Relaxed structures from a DFT study of Bi on Si's site at the coherent twin boundary on (111) in Si (Fd-3m)

They can include metastable forms, forms that only their symmetry keeps from distorting, and reference structures, such as a clean host or a free molecule. Many lattices were held, and may come from another functional. Learned potentials proposed many of the starting structures, and made any amorphous part.

A periodic cell with the fault and a point defect at one site (1 Bi and 287 Si atoms, charge +1), relaxed in r2SCAN:
288
Lattice="11.54 -6.6626 0 0 13.3252 0 0 0 37.7229" pbc="T T T"
Si 9.615 -3.332 2.326
Si 3.847 -0.048 2.285
Si 7.702 -0.006 2.324
Si 9.618 3.331 2.326
Si 1.882 3.354 2.285
Si 5.811 3.354 2.285
Si -0.001 6.663 2.326
Si 3.847 6.671 2.324
Si 7.695 6.663 2.326
Si 11.532 6.657 2.324
Si 1.923 9.991 2.326
Si 5.771 9.991 2.326
Si 3.847 2.22 2.852
Si 11.534 -4.452 3.114
Si 7.693 -4.443 3.117
Si 5.781 -1.112 3.114
Si 9.622 -1.114 3.12
Si 7.7 2.211 3.113
Si 9.612 5.548 3.12
Si 1.928 5.562 3.113
Si 5.766 5.561 3.114
Si 0 8.883 3.117
Si 3.847 8.889 3.12
Si 1.912 12.213 3.114
Si 7.693 -4.442 5.473
Si 11.481 -4.434 5.471
Si 5.792 -1.167 5.471
Si 9.621 -1.113 5.475
Bi 3.847 2.221 5.474
Si 7.753 2.228 5.471
Si 9.612 5.549 5.475
Si 1.886 5.598 5.471
Si 5.807 5.599 5.471
Si 0 8.883 5.473
Si 3.847 8.887 5.475
Si 1.901 12.159 5.471
Si 7.718 -2.242 6.275
Si 11.537 -2.22 6.28
Si 9.648 1.099 6.275
Si 7.696 4.442 6.28
Si 11.515 4.42 6.275
Si 1.918 7.804 6.275
Si 5.776 7.804 6.276
Si 9.586 7.761 6.275
Si 3.847 11.101 6.28
Si 1.712 0.988 6.357
Si 5.982 0.987 6.357
Si 3.847 4.686 6.357
Si 7.695 -2.225 8.631
Si 11.532 -2.217 8.632
Si 9.621 1.109 8.631
Si 7.7 4.445 8.632
Si 11.537 4.438 8.631
Si 1.921 7.776 8.631
Si 5.771 7.776 8.631
Si 9.612 7.772 8.631
Si 3.846 11.095 8.632
Si 1.9 1.097 8.683
Si 5.792 1.097 8.683
Si 3.846 4.467 8.683
Si 5.773 -3.331 9.423
Si 9.615 -3.335 9.423
Si 3.846 -0.013 9.421
Si 7.717 -0.014 9.448
Si 1.912 3.337 9.421
Si 5.78 3.337 9.421
Si 9.618 3.327 9.423
Si 11.516 6.648 9.448
Si 0.002 6.665 9.423
Si 3.846 6.689 9.448
Si 7.691 6.665 9.423
Si 1.919 9.994 9.423
Si 5.771 -3.33 11.797
Si 9.617 -3.334 11.797
Si 3.846 -0.001 11.797
Si 7.702 -0.006 11.815
Si 1.922 3.332 11.797
Si 5.77 3.332 11.797
Si 9.615 3.329 11.797
Si 0.002 6.663 11.797
Si 3.846 6.673 11.815
Si 7.691 6.663 11.797
Si 11.53 6.657 11.815
Si 1.922 9.995 11.797
Si 7.695 -2.227 12.59
Si 11.539 -2.221 12.583
Si 1.921 1.109 12.582
Si 5.771 1.109 12.582
Si 9.622 1.111 12.59
Si 3.846 4.444 12.582
Si 7.693 4.442 12.583
Si 11.537 4.436 12.59
Si 1.919 7.777 12.59
Si 5.773 7.777 12.59
Si 9.61 7.774 12.59
Si 3.846 11.103 12.583
Si 9.614 -5.551 14.941
Si 3.846 -2.22 14.935
Si 7.694 -2.223 14.941
Si 1.923 1.111 14.935
Si 5.77 1.11 14.935
Si 9.619 1.111 14.941
Si 0 4.442 14.935
Si 3.846 4.442 14.935
Si 7.693 4.442 14.935
Si 1.921 7.775 14.941
Si 5.771 7.775 14.941
Si -0.001 11.102 14.941
Si 7.693 -4.442 15.725
Si 1.923 -1.11 15.717
Si 5.769 -1.111 15.717
Si 9.617 -1.111 15.719
Si -0.001 2.221 15.717
Si 3.846 2.221 15.717
Si 7.693 2.221 15.717
Si 1.923 5.552 15.717
Si 5.769 5.552 15.717
Si 9.615 5.552 15.719
Si -0.001 8.883 15.725
Si 3.846 8.884 15.719
Si 7.693 -4.442 18.077
Si 1.923 -1.11 18.071
Si 5.77 -1.11 18.071
Si 9.617 -1.111 18.073
Si 0 2.221 18.071
Si 3.846 2.221 18.071
Si 7.693 2.221 18.071
Si 1.923 5.552 18.071
Si 5.769 5.552 18.071
Si 9.616 5.552 18.072
Si 0 8.883 18.077
Si 3.846 8.884 18.073
Si 5.769 -3.331 18.855
Si 9.617 -3.331 18.855
Si -0.001 0 18.853
Si 3.846 0 18.853
Si 7.693 0 18.853
Si 1.923 3.331 18.853
Si 5.769 3.331 18.853
Si 9.615 3.331 18.855
Si 0 6.662 18.855
Si 3.846 6.663 18.853
Si 7.692 6.662 18.855
Si 1.923 9.995 18.855
Si 5.769 -3.331 21.209
Si 9.617 -3.331 21.208
Si 0 0 21.207
Si 3.846 0 21.207
Si 7.693 0 21.207
Si 1.923 3.331 21.207
Si 5.77 3.331 21.207
Si 9.616 3.331 21.208
Si 0 6.662 21.209
Si 3.846 6.663 21.207
Si 7.693 6.662 21.208
Si 1.923 9.994 21.208
Si 9.616 -5.553 21.989
Si 3.846 -2.221 21.99
Si 7.693 -2.221 21.989
Si 1.923 1.11 21.989
Si 5.77 1.11 21.989
Si 9.616 1.11 21.989
Si 0 4.441 21.99
Si 3.846 4.442 21.989
Si 7.693 4.441 21.99
Si 1.923 7.773 21.989
Si 5.769 7.773 21.989
Si -0.001 11.104 21.989
Si 9.617 -5.552 24.343
Si 3.847 -2.221 24.343
Si 7.693 -2.221 24.343
Si 1.923 1.11 24.343
Si 5.77 1.11 24.343
Si 9.616 1.11 24.343
Si 0 4.442 24.343
Si 3.847 4.442 24.343
Si 7.693 4.442 24.343
Si 1.923 7.773 24.343
Si 5.77 7.773 24.343
Si 0 11.104 24.343
Si 7.693 -4.442 25.123
Si 1.923 -1.111 25.124
Si 5.77 -1.111 25.124
Si 9.617 -1.111 25.124
Si 0 2.221 25.124
Si 3.846 2.221 25.124
Si 7.693 2.221 25.124
Si 1.923 5.552 25.124
Si 5.77 5.552 25.124
Si 9.616 5.552 25.124
Si 0 8.883 25.123
Si 3.846 8.884 25.124
Si 7.694 -4.442 27.475
Si 1.924 -1.11 27.475
Si 5.77 -1.11 27.475
Si 9.617 -1.11 27.475
Si 0 2.221 27.475
Si 3.847 2.221 27.476
Si 7.693 2.221 27.475
Si 1.923 5.552 27.475
Si 5.77 5.552 27.475
Si 9.617 5.552 27.475
Si 0 8.884 27.475
Si 3.847 8.884 27.475
Si 5.77 -3.331 28.26
Si 9.617 -3.331 28.26
Si 0 0 28.258
Si 3.847 0 28.261
Si 7.693 0 28.258
Si 1.923 3.331 28.261
Si 5.77 3.331 28.261
Si 9.617 3.331 28.26
Si 0 6.663 28.26
Si 3.847 6.662 28.258
Si 7.693 6.663 28.26
Si 1.923 9.994 28.26
Si 5.77 -3.332 30.633
Si 9.616 -3.331 30.633
Si 0.001 0 30.63
Si 3.847 0 30.634
Si 7.692 0 30.63
Si 1.923 3.331 30.634
Si 5.77 3.331 30.634
Si 9.617 3.331 30.633
Si 0 6.663 30.633
Si 3.847 6.661 30.63
Si 7.694 6.663 30.633
Si 1.923 9.993 30.633
Si 7.694 -4.442 31.419
Si 1.923 -1.111 31.417
Si 5.771 -1.111 31.417
Si 9.615 -1.109 31.414
Si 0 2.221 31.417
Si 3.847 2.221 31.419
Si 7.694 2.22 31.417
Si 1.924 5.553 31.417
Si 5.77 5.553 31.417
Si 9.619 5.553 31.414
Si 0 8.883 31.419
Si 3.847 8.881 31.415
Si 7.693 -4.442 33.771
Si 11.538 -4.442 33.768
Si 5.771 -1.113 33.768
Si 9.612 -1.108 33.765
Si 3.847 2.22 33.771
Si 7.695 2.22 33.768
Si 1.922 5.553 33.768
Si 5.771 5.553 33.768
Si 9.622 5.554 33.765
Si 0 8.883 33.771
Si 3.847 8.877 33.765
Si 1.923 12.213 33.768
Si 11.534 -2.218 34.54
Si 1.922 1.109 34.549
Si 5.772 1.109 34.549
Si 3.847 4.443 34.549
Si 7.699 4.445 34.54
Si 3.847 11.097 34.54
Si 9.617 -5.552 34.553
Si 7.693 -2.222 34.553
Si 9.617 1.11 34.553
Si 1.923 7.772 34.553
Si 5.771 7.772 34.553
Si 0 11.103 34.553
Si 9.616 -5.552 36.908
Si 7.693 -2.223 36.908
Si 11.526 -2.214 36.89
Si 1.919 1.107 36.903
Si 5.774 1.107 36.903
Si 9.617 1.111 36.908
Si 3.847 4.446 36.903
Si 7.708 4.449 36.89
Si 1.922 7.772 36.908
Si 5.771 7.772 36.908
Si 0.001 11.102 36.908
Si 3.847 11.087 36.89
Si 9.616 -3.332 37.693
Si 3.847 -0.019 37.659
Si 7.696 -0.002 37.692
Si 1.907 3.34 37.659
Si 5.786 3.34 37.659
Si 9.618 3.331 37.692
Si 0 6.663 37.693
Si 3.847 6.665 37.692
Si 7.694 6.663 37.693
Si 11.538 6.66 37.692
Si 1.923 9.992 37.693
Si 5.771 9.992 37.693

A periodic cell with the fault and a point defect at one site (1 Bi and 287 Si atoms, charge +1), relaxed in r2SCAN:
288
Lattice="11.54 -6.6626 0 0 13.3252 0 0 0 37.7229" pbc="T T T"
Si 3.846 -0.245 2.247
Si 1.711 3.454 2.246
Si 5.981 3.453 2.246
Si 9.585 -3.321 2.329
Si 7.695 -0.002 2.324
Si 11.515 0.021 2.329
Si 9.647 3.342 2.329
Si 3.847 6.665 2.324
Si 7.718 6.683 2.329
Si 11.538 6.661 2.324
Si 1.917 9.962 2.329
Si 5.776 9.962 2.329
Si 11.48 -4.45 3.134
Si 7.693 -4.442 3.132
Si 5.807 -1.158 3.134
Si 9.612 -1.109 3.13
Bi 3.846 2.22 3.128
Si 7.752 2.213 3.134
Si 1.901 5.608 3.134
Si 5.792 5.607 3.134
Si 9.621 5.554 3.13
Si 0 8.883 3.132
Si 3.846 8.879 3.13
Si 1.887 12.167 3.134
Si 7.693 -4.442 5.488
Si 11.533 -4.433 5.492
Si 5.765 -1.121 5.492
Si 9.611 -1.108 5.485
Si 7.699 2.23 5.492
Si 1.912 5.553 5.492
Si 5.781 5.553 5.492
Si 9.621 5.555 5.485
Si 0 8.883 5.488
Si 3.846 8.877 5.485
Si 1.928 12.204 5.492
Si 3.846 2.22 5.75
Si 7.694 -2.222 6.278
Si 11.531 -2.216 6.281
Si 1.882 1.087 6.319
Si 5.81 1.087 6.319
Si 9.618 1.11 6.278
Si 7.701 4.446 6.281
Si 11.538 4.44 6.278
Si 3.846 4.488 6.319
Si 1.923 7.774 6.278
Si 5.77 7.775 6.278
Si 9.615 7.772 6.278
Si 3.846 11.094 6.281
Si 7.693 -2.222 8.632
Si 11.536 -2.22 8.634
Si 9.617 1.11 8.632
Si 7.695 4.443 8.634
Si 11.538 4.44 8.632
Si 1.922 7.773 8.632
Si 5.769 7.774 8.632
Si 9.615 7.772 8.632
Si 3.846 11.101 8.634
Si 1.906 1.101 8.665
Si 5.785 1.101 8.665
Si 3.846 4.46 8.665
Si 5.771 -3.332 9.42
Si 9.615 -3.333 9.42
Si 3.846 -0.005 9.424
Si 7.707 -0.009 9.438
Si 1.919 3.333 9.425
Si 5.773 3.333 9.425
Si 9.617 3.329 9.42
Si 0 6.664 9.42
Si 3.846 6.678 9.438
Si 7.692 6.664 9.42
Si 11.525 6.654 9.438
Si 1.921 9.993 9.42
Si 5.77 -3.331 11.795
Si 9.616 -3.333 11.795
Si 3.846 -0.002 11.798
Si 7.698 -0.004 11.807
Si 1.921 3.332 11.798
Si 5.771 3.332 11.798
Si 9.616 3.33 11.794
Si 0 6.663 11.795
Si 3.846 6.668 11.807
Si 7.692 6.663 11.794
Si 11.534 6.659 11.807
Si 1.922 9.994 11.795
Si 7.693 -2.225 12.585
Si 11.538 -2.221 12.581
Si 1.921 1.109 12.581
Si 5.77 1.109 12.581
Si 9.619 1.111 12.585
Si 3.846 4.443 12.581
Si 7.694 4.442 12.581
Si 11.538 4.438 12.585
Si 1.92 7.775 12.585
Si 5.772 7.775 12.585
Si 9.613 7.773 12.585
Si 3.846 11.102 12.581
Si 9.615 -5.552 14.936
Si 3.846 -2.222 14.934
Si 7.693 -2.223 14.936
Si 1.923 1.11 14.934
Si 5.77 1.11 14.934
Si 9.618 1.111 14.936
Si -0.001 4.442 14.934
Si 3.846 4.442 14.934
Si 7.693 4.442 14.934
Si 1.922 7.774 14.936
Si 5.771 7.774 14.936
Si 0 11.102 14.936
Si 7.693 -4.442 15.72
Si 1.923 -1.111 15.715
Si 5.77 -1.111 15.715
Si 9.616 -1.111 15.715
Si -0.001 2.221 15.715
Si 3.846 2.22 15.715
Si 7.693 2.221 15.715
Si 1.923 5.552 15.715
Si 5.77 5.552 15.715
Si 9.616 5.552 15.715
Si 0 8.883 15.72
Si 3.846 8.883 15.715
Si 7.693 -4.442 18.072
Si 1.923 -1.111 18.069
Si 5.77 -1.111 18.069
Si 9.617 -1.111 18.069
Si 0 2.221 18.069
Si 3.847 2.221 18.069
Si 7.693 2.221 18.069
Si 1.923 5.552 18.069
Si 5.77 5.552 18.069
Si 9.617 5.552 18.069
Si 0 8.883 18.072
Si 3.847 8.883 18.069
Si 5.769 -3.331 18.851
Si 9.617 -3.331 18.851
Si 0 0 18.85
Si 3.846 0 18.85
Si 7.693 0 18.85
Si 1.923 3.331 18.85
Si 5.77 3.331 18.85
Si 9.616 3.331 18.851
Si 0 6.662 18.851
Si 3.846 6.662 18.85
Si 7.693 6.662 18.851
Si 1.923 9.994 18.851
Si 5.77 -3.331 21.205
Si 9.617 -3.331 21.205
Si 0 0 21.204
Si 3.847 0 21.204
Si 7.693 0 21.204
Si 1.924 3.331 21.204
Si 5.77 3.331 21.204
Si 9.617 3.331 21.205
Si 0 6.662 21.205
Si 3.847 6.662 21.204
Si 7.694 6.662 21.205
Si 1.924 9.994 21.205
Si 9.617 -5.552 21.986
Si 3.847 -2.221 21.986
Si 7.693 -2.221 21.986
Si 1.923 1.11 21.986
Si 5.77 1.11 21.986
Si 9.616 1.11 21.986
Si 0 4.442 21.986
Si 3.847 4.442 21.986
Si 7.693 4.442 21.986
Si 1.923 7.773 21.986
Si 5.77 7.773 21.986
Si 0 11.104 21.986
Si 9.617 -5.552 24.34
Si 3.847 -2.221 24.339
Si 7.694 -2.221 24.34
Si 1.924 1.111 24.34
Si 5.77 1.111 24.34
Si 9.617 1.111 24.34
Si 0 4.442 24.339
Si 3.847 4.442 24.339
Si 7.694 4.442 24.339
Si 1.924 7.773 24.34
Si 5.77 7.773 24.34
Si 0.001 11.105 24.34
Si 7.694 -4.442 25.12
Si 1.924 -1.11 25.12
Si 5.77 -1.11 25.12
Si 9.617 -1.11 25.121
Si 0 2.221 25.12
Si 3.847 2.221 25.121
Si 7.693 2.221 25.12
Si 1.923 5.552 25.12
Si 5.771 5.552 25.12
Si 9.617 5.552 25.121
Si 0 8.884 25.12
Si 3.847 8.883 25.121
Si 7.694 -4.441 27.472
Si 1.925 -1.11 27.472
Si 5.77 -1.11 27.472
Si 9.617 -1.11 27.472
Si 0.001 2.222 27.472
Si 3.847 2.221 27.473
Si 7.694 2.222 27.472
Si 1.924 5.552 27.472
Si 5.771 5.552 27.472
Si 9.618 5.553 27.472
Si 0.001 8.884 27.472
Si 3.847 8.884 27.472
Si 5.771 -3.331 28.257
Si 9.617 -3.331 28.257
Si 0.002 0.001 28.254
Si 3.847 0.001 28.258
Si 7.693 0.001 28.254
Si 1.924 3.331 28.258
Si 5.77 3.331 28.258
Si 9.617 3.331 28.257
Si 0.001 6.663 28.257
Si 3.847 6.661 28.254
Si 7.694 6.663 28.257
Si 1.924 9.994 28.257
Si 5.771 -3.332 30.63
Si 9.617 -3.331 30.63
Si 0.003 0.001 30.625
Si 3.847 0 30.631
Si 7.692 0.001 30.625
Si 1.924 3.331 30.631
Si 5.77 3.331 30.631
Si 9.618 3.332 30.63
Si 0 6.663 30.63
Si 3.847 6.66 30.625
Si 7.694 6.663 30.63
Si 1.924 9.994 30.63
Si 7.694 -4.442 31.416
Si 1.924 -1.11 31.414
Si 5.771 -1.11 31.414
Si 9.613 -1.108 31.409
Si 0.001 2.221 31.414
Si 3.847 2.221 31.417
Si 7.694 2.221 31.414
Si 1.925 5.553 31.414
Si 5.77 5.553 31.414
Si 9.621 5.555 31.409
Si 0.001 8.884 31.416
Si 3.847 8.879 31.409
Si 7.693 -4.442 33.768
Si 11.539 -4.441 33.766
Si 5.77 -1.112 33.766
Si 9.608 -1.106 33.758
Si 3.847 2.221 33.771
Si 7.695 2.221 33.766
Si 1.922 5.553 33.766
Si 5.771 5.553 33.766
Si 9.625 5.557 33.758
Si 0 8.883 33.768
Si 3.847 8.873 33.758
Si 1.923 12.213 33.766
Si 11.53 -2.215 34.532
Si 1.923 1.11 34.55
Si 5.771 1.11 34.55
Si 3.847 4.443 34.55
Si 7.704 4.448 34.531
Si 3.847 11.092 34.532
Si 9.617 -5.551 34.55
Si 7.692 -2.221 34.551
Si 9.617 1.112 34.551
Si 1.923 7.772 34.551
Si 5.771 7.772 34.551
Si 0.002 11.104 34.551
Si 9.616 -5.55 36.905
Si 7.691 -2.223 36.906
Si 11.516 -2.207 36.879
Si 1.913 1.104 36.907
Si 5.78 1.104 36.906
Si 9.617 1.113 36.905
Si 3.846 4.454 36.907
Si 7.717 4.455 36.879
Si 1.92 7.772 36.905
Si 5.773 7.772 36.905
Si 0.002 11.102 36.905
Si 3.847 11.077 36.879
Si 3.847 -0.027 37.641
Si 1.9 3.344 37.641
Si 5.793 3.344 37.641
Si 9.612 -3.331 37.694
Si 7.7 -0.004 37.694
Si 11.538 0.003 37.694
Si 9.621 3.331 37.694
Si 3.847 6.671 37.694
Si 7.696 6.666 37.694
Si 11.533 6.658 37.694
Si 1.921 9.99 37.694
Si 5.772 9.99 37.694

A periodic cell with the fault and a point defect at one site (1 Bi and 287 Si atoms, charge +1), relaxed in r2SCAN:
288
Lattice="11.54 -6.6626 0 0 13.3252 0 0 0 37.7229" pbc="T T T"
Si 5.765 -3.328 2.345
Si 7.693 0 2.348
Si 5.775 3.334 2.345
Si 0 6.657 2.345
Si 3.847 6.663 2.348
Si 9.606 -3.331 2.351
Si 3.853 0.009 2.352
Si 1.934 3.332 2.351
Si 9.621 3.321 2.352
Si 7.687 6.672 2.352
Si 1.918 9.984 2.352
Si 0 0 2.61
Si 7.685 -4.437 3.141
Si 5.772 -1.111 3.139
Si 9.616 -1.109 3.139
Si 3.855 2.226 3.141
Si 7.692 2.22 3.139
Si 1.924 5.554 3.139
Si 5.769 5.552 3.139
Si 0 8.874 3.141
Si 3.848 8.882 3.139
Si 1.964 -1.134 3.18
Si 0 2.268 3.18
Si 9.576 5.529 3.18
Si 7.691 -4.441 5.496
Si 1.939 -1.12 5.528
Si 5.771 -1.111 5.495
Si 9.616 -1.11 5.495
Si 0 2.239 5.528
Si 3.849 2.222 5.496
Si 7.693 2.22 5.495
Si 9.6 5.542 5.528
Si 1.924 5.553 5.495
Si 5.769 5.552 5.495
Si 0 8.88 5.496
Si 3.847 8.882 5.495
Si 9.613 -5.55 6.284
Si 3.861 -2.229 6.297
Si 7.694 -2.22 6.279
Si 1.928 1.113 6.284
Si 5.771 1.109 6.279
Si 9.616 1.11 6.279
Si 3.846 4.443 6.279
Si 7.679 4.433 6.297
Si 0 4.457 6.297
Si 1.925 7.773 6.279
Si 5.769 7.772 6.279
Si 0 11.099 6.284
Si 9.615 -5.552 8.636
Si 3.852 -2.225 8.644
Si 7.693 -2.221 8.632
Si 1.925 1.111 8.636
Si 5.77 1.109 8.632
Si 9.616 1.11 8.632
Si 0 4.448 8.644
Si 3.846 4.441 8.632
Si 7.687 4.438 8.644
Si 1.924 7.772 8.632
Si 5.769 7.772 8.632
Si 0 11.102 8.636
Si 5.775 -3.335 9.424
Si 9.616 -3.33 9.42
Si 0 -0.001 9.418
Si 3.848 -0.001 9.42
Si 7.693 -0.001 9.419
Si 1.924 3.332 9.42
Si 5.765 3.328 9.424
Si 9.615 3.329 9.42
Si 0 6.668 9.424
Si 3.847 6.662 9.419
Si 7.692 6.662 9.42
Si 1.925 9.992 9.42
Si 5.772 -3.333 11.796
Si 9.616 -3.332 11.793
Si 0 -0.001 11.791
Si 3.847 -0.001 11.793
Si 7.693 -0.001 11.792
Si 1.924 3.331 11.793
Si 5.768 3.329 11.796
Si 9.617 3.33 11.793
Si 0 6.665 11.796
Si 3.847 6.662 11.792
Si 7.693 6.662 11.793
Si 1.924 9.993 11.793
Si 9.617 -5.553 12.577
Si 3.847 -2.222 12.577
Si 7.694 -2.221 12.579
Si 1.923 1.11 12.577
Si 5.77 1.109 12.579
Si 9.616 1.11 12.579
Si 0 4.442 12.577
Si 3.846 4.442 12.579
Si 7.692 4.441 12.577
Si 1.924 7.773 12.579
Si 5.77 7.771 12.579
Si 0 11.104 12.577
Si 9.617 -5.553 14.929
Si 3.847 -2.221 14.929
Si 7.694 -2.221 14.93
Si 1.923 1.11 14.929
Si 5.77 1.11 14.93
Si 9.616 1.11 14.93
Si 0 4.442 14.929
Si 3.847 4.442 14.93
Si 7.693 4.441 14.929
Si 1.924 7.773 14.93
Si 5.77 7.772 14.93
Si 0 11.104 14.929
Si 7.694 -4.442 15.71
Si 1.924 -1.111 15.71
Si 5.77 -1.111 15.711
Si 9.617 -1.111 15.711
Si 0 2.221 15.71
Si 3.847 2.22 15.71
Si 7.693 2.221 15.711
Si 1.923 5.552 15.711
Si 5.77 5.551 15.711
Si 9.617 5.552 15.71
Si 0 8.883 15.71
Si 3.847 8.883 15.711
Si 7.694 -4.442 18.064
Si 1.924 -1.11 18.064
Si 5.77 -1.11 18.064
Si 9.617 -1.11 18.064
Si 0.001 2.221 18.064
Si 3.847 2.221 18.064
Si 7.694 2.221 18.064
Si 1.924 5.552 18.064
Si 5.771 5.552 18.064
Si 9.617 5.552 18.064
Si 0.001 8.884 18.064
Si 3.847 8.884 18.064
Si 5.77 -3.331 18.846
Si 9.617 -3.331 18.846
Si 0 0 18.846
Si 3.847 0 18.846
Si 7.694 0 18.846
Si 1.924 3.331 18.846
Si 5.77 3.331 18.846
Si 9.617 3.332 18.846
Si 0 6.663 18.846
Si 3.847 6.663 18.846
Si 7.694 6.663 18.846
Si 1.924 9.994 18.846
Si 5.77 -3.331 21.199
Si 9.617 -3.331 21.199
Si 0.001 0.001 21.2
Si 3.847 0.001 21.199
Si 7.694 0.001 21.199
Si 1.924 3.332 21.199
Si 5.771 3.332 21.199
Si 9.617 3.332 21.199
Si 0.001 6.663 21.199
Si 3.847 6.663 21.199
Si 7.694 6.663 21.199
Si 1.924 9.995 21.199
Si 9.617 -5.552 21.981
Si 3.847 -2.22 21.981
Si 7.693 -2.221 21.98
Si 1.924 1.111 21.981
Si 5.77 1.111 21.98
Si 9.617 1.111 21.98
Si 0 4.442 21.981
Si 3.847 4.442 21.98
Si 7.694 4.442 21.981
Si 1.923 7.773 21.98
Si 5.77 7.774 21.98
Si 0 11.105 21.981
Si 9.617 -5.551 24.335
Si 3.847 -2.22 24.335
Si 7.693 -2.22 24.334
Si 1.924 1.112 24.335
Si 5.771 1.112 24.334
Si 9.618 1.111 24.334
Si 0.001 4.442 24.335
Si 3.848 4.442 24.334
Si 7.694 4.443 24.335
Si 1.923 7.774 24.334
Si 5.771 7.775 24.334
Si 0.001 11.105 24.335
Si 7.694 -4.441 25.116
Si 1.923 -1.109 25.116
Si 5.77 -1.108 25.114
Si 9.616 -1.11 25.114
Si 0 2.221 25.116
Si 3.847 2.222 25.116
Si 7.695 2.221 25.114
Si 1.925 5.552 25.114
Si 5.771 5.554 25.114
Si 9.618 5.553 25.116
Si 0 8.884 25.116
Si 3.846 8.884 25.114
Si 7.693 -4.44 27.468
Si 1.924 -1.109 27.468
Si 5.771 -1.108 27.465
Si 9.616 -1.11 27.465
Si 0.001 2.222 27.468
Si 3.848 2.222 27.468
Si 7.696 2.221 27.465
Si 1.926 5.552 27.465
Si 5.771 5.555 27.465
Si 9.618 5.553 27.468
Si 0.001 8.884 27.468
Si 3.846 8.884 27.465
Si 5.767 -3.328 28.247
Si 5.774 3.334 28.247
Si 0.001 6.66 28.247
Si 9.617 -3.33 28.253
Si 0.001 0.001 28.256
Si 3.847 0.001 28.252
Si 7.694 0.001 28.253
Si 1.924 3.332 28.252
Si 9.617 3.332 28.252
Si 3.847 6.664 28.253
Si 7.694 6.663 28.252
Si 1.924 9.995 28.252
Si 5.762 -3.325 30.617
Si 9.615 -3.33 30.625
Si 0 0.001 30.63
Si 3.849 0.002 30.625
Si 7.694 0.001 30.626
Si 1.925 3.333 30.625
Si 5.779 3.337 30.617
Si 9.617 3.33 30.625
Si 0 6.654 30.617
Si 3.847 6.664 30.626
Si 7.692 6.665 30.625
Si 1.924 9.993 30.625
Si 7.683 -4.435 31.395
Si 1.925 -1.11 31.412
Si 5.77 -1.108 31.413
Si 9.616 -1.11 31.413
Si 0.001 2.223 31.412
Si 3.858 2.228 31.395
Si 7.695 2.221 31.413
Si 1.925 5.552 31.413
Si 5.771 5.555 31.413
Si 9.616 5.553 31.412
Si 0.001 8.872 31.395
Si 3.846 8.884 31.413
Si 7.669 -4.427 33.74
Si 3.871 2.235 33.741
Si 0 8.857 33.74
Si 1.934 -1.116 33.767
Si 5.771 -1.107 33.766
Si 9.614 -1.11 33.766
Si 0 2.234 33.767
Si 7.695 2.219 33.766
Si 9.606 5.547 33.767
Si 1.926 5.552 33.766
Si 5.769 5.556 33.766
Si 3.845 8.882 33.766
Si 9.594 -5.538 34.5
Si 1.947 1.124 34.5
Si 0 11.078 34.5
Si 3.854 -2.224 34.553
Si 7.691 -2.217 34.554
Si 5.775 1.111 34.555
Si 9.615 1.107 34.555
Si 3.849 4.446 34.554
Si 7.686 4.438 34.553
Si 0 4.451 34.553
Si 1.926 7.77 34.555
Si 5.766 7.774 34.555
Si 9.405 -5.429 36.829
Si 2.135 1.233 36.829
Si 0 10.86 36.829
Si 3.849 -2.222 36.907
Si 7.669 -2.199 36.912
Si 5.8 1.122 36.912
Si 9.61 1.079 36.912
Si 0 4.445 36.907
Si 7.691 4.441 36.907
Si 3.871 4.463 36.912
Si 1.929 7.742 36.912
Si 5.739 7.784 36.912
Si 5.766 -3.329 37.713
Si 9.594 -3.275 37.716
Bi 0 0 37.712
Si 3.906 -0.008 37.716
Si 7.693 0.001 37.714
Si 5.774 3.334 37.713
Si 9.58 3.285 37.716
Si 1.946 3.387 37.716
Si 0 6.659 37.713
Si 3.847 6.663 37.714
Si 7.634 6.655 37.716
Si 1.96 9.948 37.716
